Relaxed structures: amorphous Fe68Y20B12

A learned potential made each cell by melting and quenching, and DFT then relaxed it at 0 K.

A cell of the glass, with its volume free (12 B, 68 Fe and 20 Y atoms), relaxed in r2SCAN:
100
Lattice="11.4927 0 0 0 11.4927 0 0 0 11.4927" pbc="T T T"
Fe 3.603 7.65 0.073
Fe 0.166 2.966 0.171
B 11.037 8.772 0.169
Y 3.81 1.567 0.337
Y 6.19 9.748 0.324
Fe 8.829 6.097 0.522
Fe 10.985 5.201 0.71
Fe 8.283 0.372 0.776
B 2.985 5.952 0.941
Fe 1.217 7.239 0.911
B 8 7.876 1.2
Fe 10.638 1.029 1.301
Fe 5.755 3.458 1.305
Fe 1.698 4.426 1.349
Y 8.594 3.309 1.362
Fe 9.433 9.849 1.387
Y 5.633 6.459 1.71
Fe 10.179 7.607 1.733
Fe 6.212 1.21 2.054
Fe 3.817 4.197 2.366
B 9.842 5.511 2.379
Fe 11.171 3.573 2.537
B 4.67 2.35 2.823
Fe 0.306 6.033 2.909
Fe 2.628 6.514 2.872
Fe 6.181 10.368 2.886
Y 1.661 1.387 3.062
Fe 8.041 6.205 3.119
Fe 7.797 8.609 3.087
Fe 10.646 11.118 3.203
Y 4.042 8.934 3.384
B 9.733 9.174 3.358
Y 0.737 8.945 3.499
Y 8.198 0.04 3.794
Fe 9.938 2.056 3.774
Fe 1.755 4.316 3.776
Fe 9.97 7.114 4.079
Y 6.506 3.745 4.207
Fe 9.652 4.6 4.26
Fe 3.651 2.966 4.514
Fe 3.912 5.375 4.631
Fe 6.145 7.053 4.654
Y 4.911 0.441 4.874
Fe 0.097 3.045 4.965
B 8.137 7.614 4.953
Fe 6.613 9.39 5.081
Fe 9.353 9.343 5.488
Y 1.193 6.397 5.745
Fe 7.774 5.72 5.857
Fe 4.106 7.411 5.949
Y 11.221 0.366 5.968
B 5.534 5.634 5.988
Fe 2.045 3.652 6.157
Fe 9.778 7.052 6.442
Fe 2.46 1.386 6.607
Y 7.995 1.76 6.745
Fe 4.554 2.554 6.856
Fe 7.576 8.014 6.907
Y 10.17 4.192 7.043
Fe 11.313 8.946 7.031
Y 2.632 10.014 6.973
Fe 6.373 4.212 7.207
Fe 3.836 4.872 7.165
Fe 5.38 9.143 7.176
Fe 7.755 10.344 7.209
Fe 5.692 6.779 7.707
B 2.725 3.095 8.076
Fe 0.681 2.233 8.241
Fe 1.32 4.679 8.222
Fe 9.897 10.866 8.16
Fe 11.268 6.605 8.33
Fe 9.44 8.589 8.423
Y 5.632 0.193 8.746
Y 2.727 7.176 8.803
Fe 0.681 11.212 8.789
Fe 2.746 1.006 9.008
Y 8.292 5.981 9.034
Fe 4.425 2.797 9.242
B 3.182 4.574 9.196
Fe 6.991 8.738 9.199
Fe 7.073 3.192 9.266
Fe 5.282 4.97 9.258
Fe 0.04 8.959 9.529
Fe 4.491 9.117 9.522
Fe 10.957 4.517 9.809
Y 9.645 1.813 9.878
Fe 8.293 10.74 9.996
Fe 2.021 3.102 10.144
Fe 5.503 7.112 10.237
Fe 1.61 5.426 10.691
Fe 10.948 6.946 10.66
B 5.589 3.381 10.776
Fe 0.943 0.96 10.854
Fe 9.014 8.495 10.875
Fe 10.599 10.739 10.901
Fe 6.679 1.687 11.146
Fe 6.836 4.962 11.14
Fe 3.956 4.64 11.235
B 7.285 7.3 11.208
Y 2.035 9.983 11.344

A cell of the glass, with its volume free (12 B, 68 Fe and 20 Y atoms), relaxed in r2SCAN:
100
Lattice="11.4538 0 0 0 11.4538 0 0 0 11.4538" pbc="T T T"
Fe 6.22 2.072 0.327
Y 10.904 4.054 0.368
Fe 10.44 10.953 0.387
Fe 0.994 1.591 0.734
Fe 7.463 6.676 0.663
B 8.502 4.864 0.82
Y 3.496 3.235 0.971
Fe 6.546 4.451 0.958
Y 4.775 7.405 1.001
Fe 9.752 6.618 1.14
Fe 1.364 10.703 1.081
Fe 8.354 2.728 1.196
Fe 11.093 8.588 1.46
Y 8.207 9.348 1.689
Fe 3.711 10.338 1.719
Fe 10.348 1.493 1.813
Fe 2.037 8.398 1.762
Fe 5.051 0.87 2.126
Fe 2.553 5.941 2.352
Fe 2.328 0.926 2.625
Fe 4.798 5.053 2.642
Fe 0.22 6.164 2.581
Fe 6.145 3.096 2.846
Fe 5.52 10.182 3.325
Y 1.162 3.447 3.416
Y 9.252 4.291 3.43
Y 7.053 6.632 3.419
Fe 9.915 7.536 3.416
Y 7.92 1.001 3.49
Fe 2.431 10.063 3.648
Y 11.044 10.506 3.677
B 3.84 0.183 3.774
Fe 4.052 2.424 3.916
Fe 1.018 7.934 3.911
Fe 10.704 1.72 4.291
B 1.63 5.95 4.268
Y 3.956 7.689 4.268
Fe 3.333 4.838 4.58
Fe 5.484 0.607 4.938
B 5.984 2.515 4.897
Fe 5.567 4.572 4.867
Fe 11.191 5.718 5.065
B 9.238 2.573 5.342
Fe 4.046 10.346 5.411
Fe 9 6.686 5.503
Fe 10.871 8.167 5.611
Fe 7.484 3.47 5.714
Y 7.392 9.67 5.654
Y 1.8 0.957 5.787
Fe 1.72 9.388 5.922
Fe 9.489 0.662 6.131
Fe 11.035 3.217 6.224
Fe 1.704 4.437 6.247
Fe 1.827 6.958 6.189
Fe 7.08 1.22 6.69
Fe 9.215 4.644 6.662
Fe 3.952 5.928 6.671
Fe 10.713 10.279 6.915
Y 4.548 2.975 7.048
Fe 3.999 8.54 6.978
B 9.019 2.533 7.062
Y 6.659 6.397 7.149
B 3.069 10.553 7.177
B 0.439 8.541 7.305
Fe 9.237 8.266 7.418
Fe 5.18 11.233 7.44
Fe 10.984 1.213 7.914
Y 11.305 5.956 7.907
Fe 7.405 3.481 8.122
Fe 1.253 10.357 8.266
Fe 5.853 9.063 8.395
Fe 2.618 5.495 8.47
Fe 7.74 10.586 8.513
Fe 1.907 7.989 8.595
Fe 8.607 1.335 8.693
B 7.761 8.374 8.735
Fe 3.18 0.649 8.809
Fe 9.91 3.439 8.784
Fe 4.151 7.185 8.953
Fe 3.734 9.861 9.004
Y 1.496 2.999 9.128
Fe 10.854 8.46 9.097
Fe 6.157 1.489 9.203
Fe 10.121 10.851 9.298
Y 8.772 6.017 9.78
Y 5.36 4.802 9.939
Fe 0.767 0.448 10.137
Fe 6.604 7.741 10.224
B 4.81 8.55 10.177
B 2.228 10.616 10.194
Fe 7.975 3.15 10.405
Fe 8.845 9.089 10.366
Fe 10.241 1.71 10.587
Fe 0.583 9.359 10.765
Fe 8.271 0.53 11.033
B 10.47 7.807 11.043
Y 1.448 6.535 11.078
Fe 3.02 9.038 11.082
Y 5.787 10.635 11.088
Fe 3.223 0.544 11.375

A cell of the glass, with its volume free (12 B, 68 Fe and 20 Y atoms), relaxed in r2SCAN:
100
Lattice="11.4232 0 0 0 11.4232 0 0 0 11.4232" pbc="T T T"
Fe 9.539 2.117 0.024
Fe 1.819 7.369 0.185
B 8.466 10.324 0.452
Y 4.929 4.007 0.576
Fe 6.569 11.172 0.845
B 11.305 7.952 0.91
Fe 0.281 5.835 1.07
Fe 4.52 1.207 1.334
Fe 7.315 2.156 1.312
Fe 1.465 3.634 1.342
B 2.114 1.507 1.464
Fe 1.174 9.517 1.509
Fe 3.383 8.342 1.632
Fe 2.867 5.695 1.65
Fe 0.213 0.429 1.778
Fe 9.037 0.384 1.773
Fe 10.232 9.614 1.811
Y 5.829 6.763 1.904
Fe 4.775 10.199 2.266
Y 10.322 3.134 2.53
Fe 2.654 11.245 2.617
Fe 3.267 2.862 2.71
Fe 1.111 7.481 2.745
Fe 7.435 4.29 2.818
Fe 6.393 0.39 3.036
Y 9.796 6.53 3.004
Y 7.618 9.376 2.951
Fe 5.693 2.683 3.179
B 4.356 1.02 3.406
Fe 1.401 5.081 3.439
Fe 4.537 4.776 3.513
Fe 3.284 6.763 3.739
Fe 10.13 0.136 3.799
Fe 8.027 1.96 3.816
Fe 0.388 9.844 3.8
Fe 2.743 9.16 3.875
Fe 5.08 8.585 4.318
Y 1.374 1.503 4.418
Fe 7.318 6.202 4.356
B 5.278 6.545 4.491
Fe 4.316 10.859 4.669
Fe 8.708 4.063 4.947
Fe 3.979 2.325 5.062
Fe 5.967 1.106 5.238
Fe 8.208 11.382 5.173
Fe 2.941 4.599 5.306
Fe 9.949 1.932 5.461
Y 9.465 8.833 5.626
Fe 1.884 10.392 5.849
Y 1.237 7.527 5.851
Y 5.94 4.26 5.955
Fe 3.921 6.691 6.043
Fe 11.052 11.178 6.115
Fe 6.273 7.479 6.154
Y 0.262 4.182 6.348
Fe 3.855 9.157 6.474
Fe 3.668 0.414 6.749
Fe 7.877 1.68 6.736
B 9.228 3.325 6.924
Y 6.464 10.217 7.103
Fe 3.195 3.019 7.246
Y 8.714 6 7.177
Fe 1.379 1.219 7.347
Fe 5.446 1.886 7.434
Fe 9.152 11.075 7.581
Fe 10.535 1.751 7.782
Fe 2.775 5.224 7.89
Fe 11.278 9.328 7.925
Fe 5.005 6.253 8.035
Fe 7.533 3.453 8.259
Fe 1.941 10.471 8.267
Fe 9.043 8.843 8.534
B 6.73 5.285 8.712
Fe 4.25 10.673 8.701
Fe 9.941 3.824 8.812
Fe 6.993 7.499 8.774
Fe 5.173 3.914 8.912
Fe 3.185 1.493 9.022
Y 2.968 7.895 9.026
Fe 1.134 3.184 9.096
Fe 8.643 1.48 9.265
Y 11.393 6.314 9.257
B 3.17 3.753 9.437
B 10.74 2.262 9.775
B 3.861 5.435 9.757
Fe 7.835 10.437 9.797
Y 5.897 1.341 10.097
Fe 5.722 6.166 10.277
Fe 0.516 8.788 10.326
Y 10.612 11.04 10.324
Fe 2.113 5.032 10.773
Y 8.124 4.568 10.927
Y 5.572 8.966 10.854
Fe 11.074 4.028 11.026
Fe 2.883 2.491 11.148
Y 2.707 10.927 11.14
B 8.204 0.549 11.248
Y 8.892 7.891 11.186
Fe 0.662 1.878 11.309
B 3.82 6.426 11.271

A cell of the glass, with its volume free (12 B, 68 Fe and 20 Y atoms), relaxed in r2SCAN:
100
Lattice="11.4012 0 0 0 11.4012 0 0 0 11.4012" pbc="T T T"
B 7.353 2.972 0.008
Y 1.978 9.161 0.081
Fe 0.935 0.358 0.193
B 2.021 4.808 0.169
Fe 8.324 1.112 0.338
Fe 8.783 9.898 0.329
B 10.197 0.222 0.505
Fe 9.176 3.638 0.5
Fe 7.182 4.982 0.879
Fe 9.695 5.911 0.955
Fe 10.559 8.207 1.115
Fe 3.267 0.464 1.15
Y 5.194 2.713 1.309
Y 5.765 10.646 1.293
Fe 0.877 6.188 1.389
Fe 10.773 1.959 1.467
Fe 3.464 4.863 1.613
Fe 1.54 3.373 1.777
Fe 0.009 10.372 1.927
Y 7.802 7.76 2.389
Fe 1.461 0.917 2.493
Fe 10.722 4.223 2.454
Y 3.751 7.34 2.529
B 3.046 2.158 2.587
Fe 1.048 8.22 2.829
Y 8.107 2.582 2.89
Fe 5.868 5.103 3.021
Fe 8.403 5.185 2.99
Fe 2.793 10.123 2.998
Y 8.897 10.994 2.968
Fe 10.394 6.564 3.373
Fe 4.172 0.78 3.667
Fe 11.238 2.065 3.717
Fe 3.852 3.755 3.671
Fe 10.451 8.954 3.819
Y 1.482 5.199 4.222
Fe 0.831 10.79 4.182
Fe 6.486 0.306 4.272
Fe 2.187 2.008 4.539
Fe 5.683 2.553 4.566
Y 5.492 9.145 4.593
B 0.368 7.553 4.653
B 8.71 6.2 4.762
Fe 6.58 6.489 4.921
Fe 2.366 8.105 4.94
B 5.357 4.573 5.065
Fe 4.032 6.14 5.052
Fe 7.375 4.282 5.193
Fe 8.599 8.295 5.325
Y 10.085 3.947 5.371
B 4.026 1.71 5.677
Fe 7.719 1.786 5.698
Y 10.292 0.409 5.947
Fe 0.18 9.216 5.887
Fe 3.706 3.723 6.03
Fe 10.412 6.884 5.987
Fe 7.657 10.402 6.216
Y 2.92 10.656 6.201
Fe 5.649 0.508 6.576
Fe 4.03 7.787 6.763
Fe 5.865 3.159 6.949
Fe 8.438 5.729 6.865
Fe 2.559 5.567 7.014
Fe 5.369 5.656 6.998
Fe 7.078 7.719 7.067
Y 1.376 2.814 7.151
Fe 5.54 9.571 7.333
Fe 9.633 9.366 7.448
Fe 8.213 3.382 7.514
Fe 3.775 1.547 7.76
Fe 11.098 5.185 7.814
Fe 8.216 0.821 7.864
Y 1.235 7.789 8.089
Fe 10.238 2.294 8.224
B 4.517 11.019 8.294
Fe 3.933 3.979 8.426
Fe 9.544 7.128 8.441
B 5.465 7.646 8.364
Y 0.672 11.07 8.816
Fe 3.848 6.478 8.902
Fe 3.965 9.086 9.064
B 0.084 3.632 9.305
Fe 1.669 5.039 9.346
Y 7.369 9.561 9.3
Y 6.85 5.164 9.361
Y 5.868 1.603 9.577
Fe 8.483 2.542 9.734
Fe 9.75 4.743 9.74
Fe 9.502 0.016 9.857
Fe 10.355 8.851 9.857
Fe 3.437 11.304 10.008
Fe 10.723 2.029 10.507
Y 2.388 2.453 10.465
Fe 11.235 6.674 10.465
Fe 4.048 4.833 10.715
Fe 8.659 7.36 10.832
Fe 2.55 6.653 10.889
Y 5.417 7.409 11.18
B 10.887 10.177 11.258
Fe 0.096 4.2 11.372
